Relaxed surfaces of Cd3TeSe2 (P3m1)

Miller indices refer to the conventional cell with roughly a = 4.4 Å, c = 21.6 Å. A slab's termination, or an adsorbate's site, needn't be the most stable one. Unless it was free, the lattice is the bulk crystal's, which may come from another functional.

A (11-20) slab (30 Cd, 20 Se and 10 Te atoms), relaxed in r2SCAN+rVV10:
60
Lattice="7.6424 0 0 0 21.6051 0 0 0 23.2047" pbc="T T F"
Te 7.541 2.86 6.708
Te 2.47 6.796 6.667
Se 5.126 10.44 7.107
Se 5.069 20.839 7.148
Se 0.021 13.873 7.157
Se 2.538 17.357 7.157
Cd 2.212 4.161 7.47
Cd 4.817 7.921 7.559
Cd 7.346 0.311 7.766
Cd 7.41 11.4 7.842
Cd 2.283 14.887 7.862
Cd 4.8 18.374 7.855
Cd 6.494 3.762 9.143
Cd 1.466 7.599 9.16
Cd 3.878 0.036 9.345
Te 3.837 2.867 9.297
Te 6.489 6.593 9.298
Se 1.459 10.251 9.446
Cd 3.99 11.116 9.379
Cd 6.504 14.626 9.393
Cd 1.364 18.151 9.368
Se 3.974 13.774 9.49
Se 6.485 17.279 9.498
Se 1.336 20.808 9.464
Cd 0.013 0.049 11.602
Te 7.625 2.877 11.602
Cd 2.617 3.88 11.602
Te 2.612 6.695 11.602
Cd 5.264 7.622 11.602
Se 5.251 10.283 11.602
Cd 0.157 11.093 11.602
Se 0.123 13.765 11.602
Cd 2.643 14.659 11.602
Se 2.609 17.323 11.602
Cd 5.143 18.172 11.602
Se 5.104 20.838 11.602
Se 3.974 13.774 13.714
Se 6.485 17.279 13.706
Se 1.336 20.808 13.741
Se 1.459 10.251 13.758
Cd 3.99 11.116 13.826
Cd 6.504 14.626 13.812
Cd 1.364 18.151 13.837
Cd 3.878 0.036 13.859
Te 3.837 2.867 13.908
Te 6.489 6.593 13.906
Cd 1.466 7.599 14.045
Cd 6.494 3.762 14.061
Cd 2.283 14.887 15.342
Cd 4.8 18.374 15.35
Cd 7.346 0.311 15.438
Cd 7.41 11.4 15.363
Cd 4.817 7.921 15.645
Cd 2.212 4.161 15.734
Se 0.021 13.873 16.048
Se 2.538 17.357 16.047
Se 5.126 10.44 16.097
Se 5.069 20.839 16.056
Te 7.541 2.86 16.497
Te 2.47 6.796 16.538

A (01-18) slab (30 Cd, 20 Se and 10 Te atoms), relaxed in r2SCAN+rVV10 with the first 12 atoms held:
60
Lattice="4.4123 0 0 0 37.4337 0 0 0 23.7008" pbc="T T F"
Cd 0 12.833 11.601
Se 2.206 17.473 11.655
Cd 0 18.976 11.736
Cd 0 6.424 11.841
Te 2.206 11.161 11.76
Se 2.206 23.624 11.78
Cd 0 25.128 11.859
Se 2.206 29.775 11.904
Te 2.206 4.749 12.004
Cd 0 31.279 11.984
Se 2.206 35.927 12.028
Cd 0 0.002 12.1
Te 2.206 4.386 6.985
Se 2.206 11.218 7.202
Te 2.206 35.473 7.185
Se 2.206 17.45 7.279
Se 2.206 23.623 7.38
Se 2.206 29.79 7.503
Cd 0 5.817 7.743
Cd 0 12.392 7.895
Cd 0 18.619 7.986
Cd 0 36.894 7.97
Cd 0 24.784 8.098
Cd 0 30.956 8.22
Cd 2.206 9.686 9.33
Cd 2.206 15.949 9.432
Te 0 7.952 9.475
Se 0 14.446 9.494
Cd 2.206 22.129 9.539
Cd 2.206 3.284 9.564
Se 0 20.628 9.638
Cd 2.206 28.29 9.659
Te 0 1.544 9.763
Se 0 26.782 9.769
Cd 2.206 34.427 9.79
Se 0 32.92 9.93
Se 0 20.636 13.804
Te 0 14.497 13.87
Cd 2.206 16.223 14.038
Cd 2.206 22.128 13.981
Se 0 26.691 13.997
Cd 2.206 28.209 14.077
Se 0 32.831 14.135
Se 0 1.577 14.235
Te 0 8.027 14.157
Cd 2.206 34.338 14.193
Cd 2.206 3.079 14.349
Cd 2.206 9.771 14.293
Cd 0 24.645 15.604
Cd 0 18.849 15.66
Cd 0 30.754 15.707
Cd 0 5.776 15.79
Cd 0 12.525 15.777
Cd 0 36.916 15.797
Se 2.206 23.44 16.254
Se 2.206 29.552 16.341
Se 2.206 35.727 16.436
Se 2.206 4.589 16.492
Te 2.206 17.493 16.535
Te 2.206 11.182 16.702

A (11-21) slab (30 Cd, 20 Se and 10 Te atoms), relaxed in r2SCAN+rVV10 with the first 24 atoms held:
60
Lattice="7.6424 0 0 3.8212 21.7174 0 0 0 25.0693" pbc="T T F"
Se 6.369 17.034 10.464
Cd 8.916 17.832 10.546
Se 8.916 20.464 10.815
Cd 3.821 21.273 10.897
Te 7.642 2.358 11.183
Cd 2.547 3.453 11.295
Te 2.547 6.238 11.58
Cd 5.095 7.328 11.691
Se 5.095 9.948 11.958
Cd 7.642 10.745 12.04
Se 7.642 13.378 12.309
Cd 2.547 14.177 12.39
Se 10.19 16.809 12.659
Cd 5.095 17.608 12.74
Se 5.095 20.24 13.009
Cd 7.642 21.049 13.092
Te 3.821 2.134 13.378
Cd 6.369 3.228 13.49
Te 6.369 6.014 13.774
Cd 1.274 7.104 13.885
Se 8.916 9.724 14.153
Cd 3.821 10.521 14.234
Se 3.821 13.154 14.503
Cd 6.369 13.953 14.585
Te 2.434 6.634 6.678
Se 5.06 10.483 7.51
Cd 4.578 7.936 7.57
Se 7.596 13.78 7.893
Se 10.045 17.292 8.234
Cd 7.361 11.235 8.376
Se 4.973 20.802 8.595
Te 3.518 2.792 8.692
Cd 9.832 14.757 8.687
Cd 4.654 18.28 8.961
Cd 1.461 7.263 9.108
Cd 3.414 0.128 9.339
Te 6.365 6.532 9.306
Cd 5.898 3.819 9.534
Cd 3.806 10.876 9.756
Se 8.98 9.915 9.904
Cd 6.394 14.39 10.129
Se 3.874 13.515 10.222
Se 6.422 16.607 14.785
Cd 8.965 17.427 14.956
Se 8.902 20.104 15.22
Cd 3.852 20.823 15.259
Te 7.909 1.95 15.494
Cd 4.691 7.16 15.649
Cd 2.856 3.308 15.794
Cd 7.207 10.636 15.87
Cd 9.743 14.053 16.21
Te 2.33 5.954 16.333
Se 4.934 9.589 16.446
Cd 4.69 17.44 16.509
Se 7.467 13.029 16.799
Cd 7.109 20.967 16.914
Se 10.051 16.451 17.138
Cd 5.889 1.875 17.165
Se 4.876 19.846 17.477
Te 3.493 1.74 18.202

A (11-22) slab (30 Cd, 20 Se and 10 Te atoms), relaxed in r2SCAN+rVV10 with the first 20 atoms held:
60
Lattice="7.6424 0 0 0 22.051 0 0 0 24.7131" pbc="T T F"
Se 5.095 20.375 10.787
Se 1.274 9.798 10.878
Cd 0 21.172 10.949
Cd 3.821 10.582 11.038
Te 0 1.881 11.513
Se 3.821 13.176 11.568
Cd 2.547 2.959 11.733
Cd 6.369 13.963 11.729
Te 2.547 5.703 12.294
Se 6.369 16.555 12.258
Cd 1.274 17.341 12.419
Cd 5.095 6.775 12.513
Se 1.274 19.934 12.948
Se 5.095 9.356 13.04
Cd 3.821 20.73 13.111
Cd 0 10.141 13.2
Te 3.821 1.44 13.675
Se 0 12.734 13.73
Cd 6.369 2.517 13.895
Cd 2.547 13.521 13.89
Te 7.549 2.733 6.698
Se 3.818 13.691 7.182
Te 2.406 6.839 7.606
Cd 1.979 4.101 7.672
Se 6.315 17.481 7.918
Cd 5.812 14.945 7.977
Se 1.12 20.829 8.605
Cd 4.786 7.59 8.74
Se 4.898 10.175 8.677
Cd 0.947 18.259 8.831
Cd 6.547 3.136 9.155
Te 3.785 2.484 9.258
Cd 2.636 14.213 9.33
Cd 7.137 11.086 9.431
Cd 3.351 21.803 9.388
Se 0.015 13.619 9.462
Cd 1.276 7.213 10.118
Te 6.423 5.937 10.192
Se 2.593 16.812 10.22
Cd 5.066 17.779 10.176
Se 2.53 16.164 14.457
Cd 5.132 16.857 14.526
Te 6.321 5.292 14.604
Cd 1.403 6.034 14.783
Se 1.462 8.772 14.995
Se 5.31 19.523 14.951
Cd 0.194 20.722 15.258
Cd 3.939 9.96 15.365
Cd 5.903 13.474 15.502
Cd 2.17 2.393 15.68
Se 3.625 12.424 16.046
Te 7.394 1.204 16.225
Cd 0.7 16.838 16.17
Cd 3.279 19.309 16.328
Cd 7.071 8.601 16.379
Cd 4.529 6.091 16.533
Se 6.106 15.755 16.716
Te 2.248 4.769 17.149
Se 1.054 19.166 17.335
Se 4.875 8.523 17.47
